Relaxed surfaces of BaTlLaSc2S4Se2 (Cc)

Miller indices refer to the conventional cell with roughly a = 11.4 Å, b = 12.1 Å, c = 8.2 Å, beta = 94.8°. A slab's termination, or an adsorbate's site, needn't be the most stable one. Unless it was free, the lattice is the bulk crystal's, which may come from another functional.

A (110) slab (4 Ba, 4 La, 16 S, 8 Sc, 8 Se and 4 Tl atoms), relaxed in r2SCAN with the first 21 atoms held:
44
Lattice="8.1468 0 0 0.4713 8.3365 0 0 0 31.8733" pbc="T T F"
S 1.97 3.681 12.157
Ba 6.579 7.25 12.26
S 4.967 1.703 12.8
Sc 4.246 4.116 13.257
S 3.631 6.586 13.364
Se 6.88 4.363 13.863
Ba 2.034 1.087 14.301
S 7.233 0.026 15.034
Sc 6.102 2.247 15.375
Tl 1.294 5.526 15.44
S 3.81 3.353 15.653
Tl 5.367 6.356 16.22
Se 0.293 2.899 16.809
Se 2.807 8.003 17.283
Sc 7.848 0.286 17.492
S 5.572 1.412 17.857
S 7.884 6.279 18.402
La 2.89 2.473 18.462
Se 4.366 5.154 18.927
La 6.964 3.53 19.455
Sc 2.028 6.625 19.489
Tl 5.824 6.33 8.087
Se 1.005 2.382 8.584
Se 3.199 7.438 8.956
Sc 0.708 8.309 9.28
S 6.036 0.786 9.563
S 8.325 5.841 10.076
La 3.351 1.798 10.258
Se 4.822 4.586 10.502
La 7.475 3.084 10.943
Sc 2.47 6.06 11.098
S 0.885 0.374 11.626
S 0.415 0.865 19.903
S 1.508 4.172 20.519
Ba 6.148 7.716 20.634
S 4.484 2.181 20.998
Sc 3.704 4.676 21.637
S 3.059 7.072 21.809
Se 6.511 4.777 22.275
Ba 1.506 1.589 22.587
Sc 5.47 2.583 23.198
S 6.834 0.616 23.499
Tl 0.636 6.249 23.848
S 3.395 3.638 23.942

A (010) slab (4 Ba, 4 La, 16 S, 8 Sc, 8 Se and 4 Tl atoms), relaxed in r2SCAN:
44
Lattice="8.1468 0 0 0.9425 11.4169 0 0 0 26.8117" pbc="T T F"
Tl 5.522 2.276 8.173
S 5.744 7.151 8.335
S 7.889 4.467 8.55
La 7.758 9.254 8.537
Se 5.304 10.809 8.725
Ba 2.596 5.623 8.893
S 2.336 8.795 9.106
S 7.848 0.514 9.308
Se 2.821 2.505 9.876
Sc 3.027 11.306 9.969
Sc 4.644 8.487 10.207
Sc 6.644 5.739 10.339
Sc 8.365 2.846 10.402
Se 7.217 8.377 11.182
S 6.016 3.39 11.339
S 4.278 6.289 11.379
Se 0.789 5.198 11.829
Ba 6.003 0.113 11.968
S 3.955 10.245 11.989
S 0.71 1.689 12.608
La 3.341 3.688 12.717
Tl 1.798 8.009 12.724
La 7.414 3.688 14.095
Tl 5.871 8.009 14.088
S 4.783 1.689 14.203
Ba 1.929 0.113 14.844
S 8.029 10.245 14.823
Se 4.862 5.198 14.982
S 8.351 6.289 15.432
S 1.943 3.39 15.472
Se 3.143 8.377 15.629
Sc 4.292 2.846 16.409
Sc 2.57 5.739 16.473
Sc 8.717 8.487 16.605
Sc 7.101 11.306 16.842
Se 6.894 2.505 16.936
S 3.774 0.514 17.504
S 6.409 8.795 17.706
Ba 6.669 5.623 17.918
Se 1.231 10.809 18.087
S 3.815 4.467 18.262
La 3.684 9.254 18.274
S 1.67 7.151 18.476
Tl 1.449 2.276 18.639

A (110) slab (4 Ba, 4 La, 16 S, 8 Sc, 8 Se and 4 Tl atoms), relaxed in r2SCAN with the first 22 atoms held:
44
Lattice="8.1468 0 0 0.4713 8.3365 0 0 0 32.6533" pbc="T T F"
S 0.894 0.374 12.332
S 1.97 3.681 12.937
Ba 6.579 7.25 13.04
S 4.967 1.703 13.58
Sc 4.246 4.116 14.037
S 3.631 6.586 14.144
Se 6.88 4.363 14.643
Ba 2.034 1.087 15.081
S 7.233 0.026 15.814
Sc 6.102 2.247 16.155
Tl 1.294 5.526 16.22
S 3.81 3.353 16.433
Tl 5.367 6.356 17
Se 0.293 2.899 17.589
Se 2.807 8.003 18.063
Sc 7.848 0.286 18.272
S 5.572 1.412 18.637
La 2.89 2.473 19.242
S 7.884 6.279 19.182
Se 4.366 5.154 19.707
La 6.964 3.53 20.235
Sc 2.028 6.625 20.269
Tl 1.237 5.044 8.17
Tl 5.779 6.382 8.869
Se 0.998 2.4 9.338
Se 3.137 7.405 9.633
Sc 0.674 8.315 10.066
S 6.009 0.767 10.299
S 8.335 5.817 10.793
La 3.37 1.783 11.109
Se 4.792 4.569 11.173
La 7.403 3.053 11.921
Sc 2.522 6.033 11.944
S 0.447 0.906 20.606
S 1.498 4.188 21.186
Ba 6.223 7.711 21.645
S 4.437 2.174 21.703
S 3.138 7.104 22.437
Sc 3.67 4.674 22.457
Se 6.449 4.779 22.952
Ba 1.483 1.471 23.474
Sc 5.452 2.641 23.949
S 6.793 0.729 24.241
S 3.338 3.623 24.676

A (11-1) slab (4 Ba, 4 La, 16 S, 8 Sc, 8 Se and 4 Tl atoms), relaxed in r2SCAN with the first 18 atoms held:
44
Lattice="8.3498 0 0 -0.9511 11.2919 0 0 0 26.2873" pbc="T T F"
Se 5.208 5.436 10.842
S 6.599 0.184 11.047
S -0.204 3.423 11.273
Se 3.836 2.157 11.625
La 5.488 8.424 11.652
Se -0.029 7.288 12.158
Se 2.728 9.66 12.313
Ba 0.97 0.662 12.367
Tl 2.53 5.003 12.394
La 5.154 0.573 13.934
Ba 6.92 4.833 13.893
S 6.396 9.829 14.078
S 4.557 6.941 14.192
Tl 1.471 8.296 14.829
S 7.696 2.065 14.943
S 2.357 0.313 15.209
S 4.334 3.11 15.188
S 1.34 5.01 15.472
S 6.747 4.359 8.071
S 4.968 1.403 8.229
Ba 6.4 10.732 8.188
La 4.734 6.363 8.285
Tl 2.054 2.805 9.016
S 7.134 7.901 8.975
S 1.914 6.096 9.115
S 3.825 8.931 9.089
S 0.821 10.835 9.448
Sc -0.437 5.605 9.931
Sc 5.983 2.824 10.044
Sc 1.365 8.435 10.134
Sc 3.244 11.242 10.1
Sc 5.514 8.384 16.127
Sc 1.915 2.666 16.236
Sc 3.83 5.445 16.239
Sc 7.367 11.177 16.179
Se 4.705 10.98 16.813
S 6.285 5.526 16.956
S -0.636 8.889 17.239
La 6.006 2.685 17.385
Se 3.363 7.689 17.577
Se 0.356 1.635 18.194
Ba 0.642 6.146 18.193
Tl 1.976 10.493 18.239
Se 3.266 3.745 18.319

A (130) slab (6 Ba, 6 La, 24 S, 12 Sc, 12 Se and 6 Tl atoms), relaxed in r2SCAN with the first 27 atoms held:
66
Lattice="8.1468 0 0 1.4138 18.171 0 0 0 29.1894" pbc="T T F"
Ba 7.522 17.673 12.423
S 0.894 1.124 12.462
Se 7.823 14.372 12.525
Sc 7.044 11.798 12.901
S 4.573 16.576 13.1
La 7.435 3.659 13.299
Se 3.278 8.631 13.416
Se 4.838 5.345 13.573
S 8.355 6.586 13.621
S 4.753 12.655 13.655
Sc 8.79 9.086 13.885
S 4.967 1.734 14.18
S 1.97 3.787 14.514
Se 1.235 11.722 14.475
Tl 2.236 14.684 14.461
Sc 2.5 6.396 14.746
S 6.514 9.919 14.726
Ba 2.034 0.499 15.233
S 8.647 17.391 15.398
Tl 6.31 15.065 15.534
Sc 4.246 3.67 15.691
La 3.833 10.586 15.75
Ba 6.579 6.913 16.24
Se 6.88 3.612 16.343
S 1.365 8.535 16.279
Sc 6.102 1.038 16.719
S 3.631 5.816 16.918
Tl 5.297 0.597 8.371
Se 2.676 1.191 9.538
Se 5.796 16.167 9.733
La 8.236 14.587 9.796
S 9.295 17.34 9.774
Sc 0.208 1.751 10.227
S 6.126 12.434 10.47
Se 0.957 4.267 10.732
S 2.826 14.412 10.667
Sc 3.457 17.059 10.843
S 6.017 2.39 10.86
Tl 1.657 7.184 10.908
S 8.283 9.93 11.578
Ba 2.953 11.374 11.55
Sc 5.14 14.371 11.783
Tl 5.924 7.743 11.892
La 3.346 2.924 12.002
Se 3.676 15.95 16.931
La 7.94 11.098 17.148
Se 5.401 12.737 17.378
S 3.82 1.85 17.475
S 8.88 13.95 17.452
S 5.424 9.212 17.822
Sc 9.167 16.47 17.77
Se 0.28 0.923 18.198
S 2.519 11.196 18.328
Tl 1.049 4.008 18.36
Sc 3.078 13.829 18.601
S 6.849 17.061 18.56
Ba 2.476 7.942 19.051
La 4.153 17.747 19.089
S 7.782 6.681 19.277
Sc 4.719 11.134 19.646
Sc 6.463 8.565 19.968
Ba 7.232 14.195 20.047
S 2.145 15.865 19.975
Se 7.503 10.915 20.145
S 4.347 13.31 20.692
S 4.413 9.1 21.136
